Relaxed structures: P-3m1 Ta2C(01-11) on P-31m Ta2N(11-2-1)

3 cells of Ta2C(01-11) on 1 of Ta2N(11-2-1), with [10-1-1] along [2-1-13]; the film is strained by −0.6% and −1.8% in the plane and +0.9% along its normal. The learned potential PET-MAD placed the film on the substrate, for up to three pairs of terminations. DFT then relaxed up to 6 Å on each side of the interface, with the rest of the substrate held and the rest of the film rigid, and the same atoms of each slab alone.

The interface (15 C, 15 N and 60 Ta atoms), relaxed in r2SCAN+rVV10:
90
Lattice="7.2185 0 0 -1.4273 7.076 0 0 0 35.84" pbc="T T F"
N -0.886 6.639 6.834
N 4.2 0.532 7.624
Ta 6.345 0.719 7.645
N 6.107 2.861 7.624
Ta 0.98 3.062 7.769
Ta 2.986 5.516 7.775
Ta 2.053 0.318 7.922
Ta 5.898 5.008 7.92
Ta 4.012 2.632 8.066
N 2.489 3.873 8.972
Ta 4.31 0.427 9.936
Ta 6.229 2.77 9.934
Ta 0.961 5.123 9.869
N 2.176 0.179 10.085
N 6.049 4.912 10.085
Ta 1.995 2.3 10.288
Ta 3.935 4.662 10.288
Ta -1.396 7.052 10.278
N 5.793 1.172 11.281
Ta 2.39 0.013 12.25
Ta 4.321 2.372 12.251
Ta 6.251 4.73 12.25
N 2.181 2.146 12.448
N 4.12 4.515 12.448
Ta 0.048 1.933 12.618
Ta 1.988 4.282 12.641
Ta 3.906 6.647 12.617
N 0.506 5.494 13.597
Ta -0.984 6.713 14.543
Ta 2.389 1.98 14.573
Ta 4.324 4.344 14.573
N 0.243 1.758 14.773
N 4.117 6.492 14.774
Ta 5.329 1.547 14.948
Ta 0.043 3.904 14.944
Ta 1.974 6.263 14.944
N 3.855 2.754 15.93
Ta 0.493 1.614 16.908
Ta 2.368 3.971 16.898
Ta 4.307 6.275 16.909
N 0.235 3.753 17.114
N 2.16 6.105 17.113
Ta 3.394 1.167 17.274
Ta 5.32 3.52 17.274
Ta 0.009 5.903 17.26
Ta 5.713 1.234 19.284
Ta 0.412 3.584 19.261
Ta 2.361 5.966 19.262
C 0.202 5.744 19.443
C 3.555 1.023 19.454
C 5.493 3.391 19.453
Ta 1.409 0.814 19.629
Ta 3.335 3.18 19.592
Ta 5.273 5.536 19.629
Ta 3.748 0.877 21.621
Ta 5.675 3.232 21.621
Ta 0.393 5.589 21.619
C 1.591 0.668 21.802
C 3.513 3.035 21.795
C 5.453 5.387 21.802
Ta 6.648 0.467 21.987
Ta 1.364 2.822 21.993
Ta 3.295 5.181 21.993
Ta 1.796 0.508 23.971
Ta 3.727 2.867 23.971
Ta 5.657 5.226 23.971
C 6.853 0.296 24.175
C 1.565 2.654 24.175
C 3.496 5.013 24.175
Ta 4.692 0.083 24.379
Ta 6.622 2.442 24.379
Ta 1.334 4.8 24.379
Ta 7.043 0.136 26.376
Ta 1.755 2.495 26.376
Ta 3.685 4.853 26.376
C -0.393 2.283 26.565
C 1.537 4.642 26.565
C 3.467 7 26.565
Ta 4.679 2.067 26.693
Ta -0.609 4.426 26.693
Ta 1.321 6.785 26.693
Ta -0.29 2.196 28.692
Ta 1.64 4.555 28.692
Ta 3.57 6.914 28.692
Ta 2.72 1.702 28.969
C 4.809 1.963 29.001
Ta 4.65 4.06 28.969
C -0.479 4.321 29.001
Ta -0.638 6.419 28.969
C 1.451 6.68 29.001

The strained slab of P-3m1 Ta2C(01-11) alone (15 C and 30 Ta atoms), relaxed in r2SCAN+rVV10:
45
Lattice="7.2185 0 0 -1.4273 7.076 0 0 0 23.04" pbc="T T F"
C 3.585 1.01 6.648
C 5.515 3.368 6.648
C 0.227 5.727 6.648
Ta 5.718 1.233 6.719
Ta 0.43 3.592 6.719
Ta 2.361 5.951 6.719
Ta 1.471 0.771 7
Ta 3.401 3.13 7
Ta 5.332 5.488 7
Ta 3.763 0.864 8.987
Ta 5.693 3.222 8.987
Ta 0.405 5.581 8.987
C 1.604 0.661 9.15
C 3.534 3.02 9.15
C 5.465 5.378 9.15
Ta 6.66 0.46 9.337
Ta 1.371 2.819 9.337
Ta 3.302 5.178 9.337
Ta 1.797 0.51 11.317
Ta 3.728 2.868 11.317
Ta 5.658 5.227 11.317
C 6.854 0.297 11.521
C 1.566 2.656 11.521
C 3.497 5.015 11.521
Ta 4.693 0.085 11.725
Ta 6.623 2.443 11.725
Ta 1.335 4.802 11.725
Ta 7.044 0.138 13.722
Ta 1.756 2.496 13.722
Ta 3.686 4.855 13.722
C -0.393 2.284 13.911
C 1.538 4.643 13.911
C 3.468 7.002 13.911
Ta 4.68 2.069 14.038
Ta -0.608 4.428 14.038
Ta 1.322 6.786 14.038
Ta -0.29 2.198 16.038
Ta 1.641 4.556 16.038
Ta 3.571 6.915 16.038
Ta 2.72 1.703 16.314
C 4.81 1.964 16.346
Ta 4.651 4.062 16.314
C -0.478 4.323 16.346
Ta -0.637 6.421 16.314
C 1.452 6.682 16.346

The interface (15 C, 15 N and 60 Ta atoms), relaxed in r2SCAN+rVV10:
90
Lattice="7.2185 0 0 -1.4273 7.076 0 0 0 34.56" pbc="T T F"
N 4.205 0.494 6.594
N 6.146 2.866 6.589
Ta 1.016 3.058 6.637
Ta 2.999 5.482 6.64
Ta 6.331 0.732 6.737
Ta 2.052 0.359 6.936
Ta 5.851 5.004 6.935
Ta 4.027 2.621 7.012
N 2.494 3.872 7.899
Ta 0.988 5.1 8.85
Ta 4.319 0.408 8.888
Ta 6.248 2.764 8.882
N 2.18 0.165 9.022
N 6.062 4.912 9.021
Ta 2.003 2.311 9.245
Ta 3.925 4.654 9.246
Ta -1.385 7.043 9.251
N 5.793 1.171 10.23
Ta 2.39 0.013 11.199
Ta 4.321 2.372 11.199
Ta 6.251 4.73 11.199
N 2.182 2.153 11.384
N 4.112 4.511 11.384
Ta 0.043 1.934 11.57
Ta 1.974 4.293 11.57
Ta 3.904 6.651 11.57
N 0.511 5.49 12.547
Ta 2.409 1.965 13.512
Ta 4.342 4.326 13.511
Ta -0.969 6.701 13.486
N 0.269 1.766 13.702
N 4.114 6.463 13.702
Ta 5.349 1.53 13.914
Ta 0.055 3.898 13.901
Ta 1.981 6.252 13.901
N 3.873 2.739 14.861
Ta 0.484 1.593 15.843
Ta 2.4 3.944 15.823
Ta 4.326 6.287 15.843
N 0.273 3.734 16.058
N 2.185 6.071 16.057
Ta 3.403 1.148 16.221
Ta 5.339 3.514 16.222
Ta 0.036 5.879 16.261
N 7.168 0.042 17.147
Ta 5.735 1.214 18.213
Ta 0.454 3.529 18.215
Ta 2.422 5.934 18.215
C 3.588 0.993 18.409
C 5.527 3.362 18.41
Ta 3.381 3.141 18.543
C 0.307 5.657 18.459
Ta 1.456 0.752 18.582
Ta 5.342 5.5 18.582
Ta 3.789 0.841 20.582
Ta 5.717 3.197 20.582
Ta 0.444 5.545 20.584
C 3.558 2.996 20.75
C 1.636 0.629 20.76
C 5.498 5.348 20.76
Ta 6.685 0.436 20.919
Ta 1.413 2.783 20.951
Ta 3.342 5.139 20.951
Ta 1.833 0.477 22.927
Ta 3.763 2.836 22.927
Ta 5.693 5.194 22.927
C 6.889 0.264 23.131
C 1.601 2.623 23.131
C 3.532 4.982 23.131
Ta 4.728 0.052 23.334
Ta 6.658 2.41 23.334
Ta 1.37 4.769 23.334
Ta 7.079 0.105 25.332
Ta 1.791 2.463 25.332
Ta 3.721 4.822 25.332
C -0.357 2.252 25.521
C 1.573 4.61 25.521
C 3.503 6.969 25.521
Ta 4.715 2.036 25.648
Ta -0.573 4.395 25.648
Ta 1.357 6.753 25.648
Ta -0.254 2.165 27.648
Ta 1.676 4.524 27.648
Ta 3.606 6.882 27.648
Ta 2.756 1.67 27.924
Ta 4.686 4.029 27.924
Ta -0.602 6.388 27.924
C 4.845 1.931 27.956
C -0.443 4.29 27.956
C 1.487 6.649 27.956
